Relaxed structures: Im-3m V(100) on Pm-3m NdCd(100)

8 cells of V(100) on 5 of NdCd(100), with [011] along [012]; the film is strained by +1.5% and +1.5% in the plane and −1.3% along its normal. The learned potential PET-MAD placed the film on the substrate, for up to three pairs of terminations. DFT then relaxed up to 6 Å on each side of the interface, with the rest of the substrate held and the rest of the film rigid, and the same atoms of each slab alone.

The interface (Cd20Nd20V64), relaxed in r2SCAN+rVV10:
104
Lattice="3.8227 7.6454 0 -7.6454 3.8227 0 0 0 38.4" pbc="T T F"
Nd -3.824 3.816 6.552
Nd -0.001 3.816 6.552
Nd -3.824 7.638 6.552
Nd -0.001 7.638 6.552
Nd -3.824 11.461 6.552
Cd -1.911 1.907 8.388
Cd -5.733 5.729 8.388
Cd -1.911 5.729 8.388
Cd 1.912 5.729 8.388
Cd -1.911 9.552 8.388
Nd -0.001 0 10.471
Nd -3.824 3.823 10.471
Nd -0.001 3.823 10.471
Nd -3.824 7.646 10.471
Nd -0.001 7.646 10.471
Cd -1.911 1.911 12.476
Cd -5.734 5.734 12.476
Cd -1.911 5.734 12.476
Cd 1.911 5.734 12.476
Cd -1.911 9.557 12.476
Nd 0 0 14.388
Nd -3.823 3.823 14.388
Nd 0 3.823 14.388
Nd -3.823 7.645 14.388
Nd 0 7.645 14.388
Cd -1.934 5.71 16.255
Cd 1.915 6.045 16.326
Cd -2.049 1.711 16.369
Cd -1.826 9.696 16.376
Cd -5.636 5.188 16.608
Nd 0.093 3.717 17.617
Nd -3.909 7.675 17.701
Nd 0.145 7.44 18.637
Nd -3.891 3.265 18.82
Nd -0.277 0.612 19.082
Cd -5.185 5.85 19.903
Cd 1.807 4.898 20.017
Cd -2.818 9.376 20.042
Cd -2.322 6.356 20.055
Cd -1.149 3.785 20.281
V -2.272 1.665 21.669
V -0.915 8.421 21.731
V -5.897 3.797 21.795
V 2.594 6.814 21.791
V 0.743 2.815 21.911
V -3.305 4.577 21.903
V -0.099 5.88 21.855
V -4.011 7.562 21.928
V -0.211 0.891 23.117
V -3.056 9.481 23.11
V -4.052 2.741 23.165
V -1.199 3.734 23.169
V 1.717 4.728 23.154
V -5.033 5.673 23.188
V -2.117 6.58 23.16
V 0.766 7.567 23.285
V 0.718 2.766 24.625
V -5.973 3.696 24.627
V -3.074 4.663 24.633
V -0.225 5.63 24.65
V 2.685 6.598 24.641
V -4.015 7.573 24.613
V -1.188 8.531 24.642
V -2.116 1.829 24.657
V -0.213 0.847 26.127
V -4.04 2.766 26.131
V -1.172 3.719 26.124
V 1.7 4.672 26.13
V -4.99 5.628 26.132
V -2.121 6.592 26.126
V -3.076 9.466 26.117
V 0.745 7.549 26.156
V -2.125 1.812 27.554
V 0.742 2.768 27.554
V -5.948 3.723 27.554
V -3.081 4.679 27.554
V -0.214 5.635 27.554
V 2.653 6.59 27.554
V -4.036 7.546 27.554
V -1.169 8.502 27.554
V -0.214 0.857 29.06
V -4.037 2.768 29.06
V -1.17 3.724 29.06
V 1.697 4.68 29.06
V -4.993 5.635 29.06
V -2.126 6.591 29.06
V 0.741 7.547 29.06
V -3.081 9.458 29.06
V -2.126 1.812 30.544
V 0.741 2.768 30.544
V -5.949 3.724 30.544
V -3.082 4.679 30.544
V -0.215 5.635 30.544
V 2.652 6.591 30.544
V -4.038 7.546 30.544
V -1.17 8.502 30.544
V -0.216 0.856 31.845
V -4.038 2.767 31.845
V -1.171 3.723 31.845
V 1.696 4.678 31.845
V -4.994 5.634 31.845
V -2.127 6.59 31.845
V 0.74 7.545 31.845
V -3.083 9.457 31.845

The strained slab of Im-3m V(100) alone (V64), relaxed in r2SCAN+rVV10:
64
Lattice="3.8227 7.6454 0 -7.6454 3.8227 0 0 0 23.04" pbc="T T F"
V -2.101 1.807 6.558
V 0.766 2.762 6.558
V -5.924 3.718 6.558
V -3.057 4.674 6.558
V -0.19 5.629 6.558
V 2.677 6.585 6.558
V -4.012 7.541 6.558
V -1.145 8.496 6.558
V -0.189 0.852 7.819
V -4.011 2.763 7.819
V -1.144 3.719 7.819
V 1.723 4.674 7.819
V -4.967 5.63 7.819
V -2.1 6.586 7.819
V 0.767 7.541 7.819
V -3.056 9.453 7.819
V -2.099 1.808 9.301
V 0.768 2.763 9.301
V -5.922 3.719 9.301
V -3.055 4.675 9.301
V -0.188 5.63 9.301
V 2.679 6.586 9.301
V -4.011 7.542 9.301
V -1.144 8.497 9.301
V -0.187 0.852 10.807
V -4.01 2.763 10.807
V -1.143 3.719 10.807
V 1.724 4.675 10.807
V -4.965 5.63 10.807
V -2.098 6.586 10.807
V 0.769 7.542 10.807
V -3.054 9.453 10.807
V -2.098 1.808 12.229
V 0.769 2.764 12.229
V -5.921 3.719 12.229
V -3.054 4.675 12.229
V -0.187 5.631 12.229
V 2.68 6.586 12.229
V -4.009 7.542 12.229
V -1.142 8.498 12.229
V -0.187 0.853 13.735
V -4.01 2.764 13.735
V -1.143 3.72 13.735
V 1.724 4.676 13.735
V -4.966 5.631 13.735
V -2.099 6.587 13.735
V 0.768 7.543 13.735
V -3.054 9.454 13.735
V -2.099 1.808 15.219
V 0.768 2.764 15.219
V -5.922 3.72 15.219
V -3.055 4.675 15.219
V -0.188 5.631 15.219
V 2.679 6.587 15.219
V -4.011 7.542 15.219
V -1.144 8.498 15.219
V -0.189 0.852 16.52
V -4.011 2.763 16.52
V -1.144 3.719 16.52
V 1.723 4.674 16.52
V -4.967 5.63 16.52
V -2.1 6.586 16.52
V 0.767 7.541 16.52
V -3.056 9.453 16.52

The interface (Cd20Nd20V64), relaxed in r2SCAN+rVV10:
104
Lattice="3.8227 7.6454 0 -7.6454 3.8227 0 0 0 40.32" pbc="T T F"
Cd -1.906 1.904 7.107
Cd -5.729 5.727 7.107
Cd -1.906 5.727 7.107
Cd 1.917 5.727 7.107
Cd -1.906 9.55 7.107
Nd -3.82 3.816 9.017
Nd 0.003 3.816 9.017
Nd -3.82 7.639 9.017
Nd 0.003 7.639 9.017
Nd -3.82 11.461 9.017
Cd -1.905 1.912 11.044
Cd -5.728 5.735 11.044
Cd -1.905 5.735 11.044
Cd 1.918 5.735 11.044
Cd -1.905 9.557 11.044
Nd 0 0 13.069
Nd -3.823 3.823 13.069
Nd 0 3.823 13.069
Nd -3.823 7.645 13.069
Nd 0 7.645 13.069
Cd -1.911 1.911 14.98
Cd -5.734 5.734 14.98
Cd -1.911 5.734 14.98
Cd 1.911 5.734 14.98
Cd -1.911 9.557 14.98
Nd -3.84 3.853 16.837
Nd 0.016 7.609 16.846
Nd -3.79 7.66 16.826
Nd -7.634 3.838 16.881
Nd -0.035 3.805 16.859
Cd -2.048 1.988 18.702
Cd 1.877 5.618 18.658
Cd -5.62 5.866 18.728
Cd -1.798 9.487 18.687
Cd -1.952 5.739 18.758
Nd -0.003 0.036 20.508
Nd -0.04 3.581 20.7
Nd -4.08 3.828 20.739
Nd 0.279 7.561 20.698
Nd -3.782 7.949 20.736
V -1.722 1.254 22.82
V -6.398 5.584 22.814
V 2.677 5.96 22.843
V -2.095 10.317 22.832
V -2.432 3.97 23.001
V 0.001 5.18 23.025
V -3.671 6.347 23.003
V -1.273 7.625 23.032
V -7.606 3.873 24.12
V -3.773 1.963 24.183
V -0.797 2.924 24.228
V -4.712 4.713 24.223
V 0.988 6.848 24.245
V -5.684 7.676 24.186
V -2.932 8.628 24.246
V -1.863 5.776 24.515
V -1.847 0.987 25.681
V -5.684 2.928 25.687
V -6.654 5.767 25.676
V -4.713 9.609 25.692
V -2.856 3.809 25.787
V 0.104 4.776 25.791
V -3.832 6.769 25.79
V -0.868 7.742 25.795
V -3.769 1.958 27.211
V -0.907 2.881 27.216
V -7.587 3.868 27.185
V -4.751 4.822 27.216
V 1.036 6.727 27.221
V -5.683 7.687 27.211
V -2.813 8.67 27.224
V -1.862 5.775 27.3
V -1.857 0.998 28.651
V -5.679 2.909 28.651
V -2.812 3.865 28.651
V 0.055 4.82 28.651
V -6.635 5.776 28.651
V -3.768 6.732 28.651
V -0.901 7.687 28.651
V -4.724 9.599 28.651
V -3.769 1.954 30.157
V -0.902 2.91 30.157
V -7.591 3.865 30.157
V -4.724 4.821 30.157
V -1.857 5.777 30.157
V 1.01 6.732 30.157
V -5.68 7.688 30.157
V -2.813 8.644 30.157
V -1.858 0.998 31.641
V -5.681 2.909 31.641
V -2.814 3.865 31.641
V 0.053 4.821 31.641
V -6.636 5.776 31.641
V -3.769 6.732 31.641
V -0.902 7.688 31.641
V -4.725 9.599 31.641
V -3.77 1.953 32.942
V -0.903 2.908 32.942
V -7.593 3.864 32.942
V -4.726 4.82 32.942
V -1.859 5.776 32.942
V 1.008 6.731 32.942
V -5.681 7.687 32.942
V -2.814 8.643 32.942
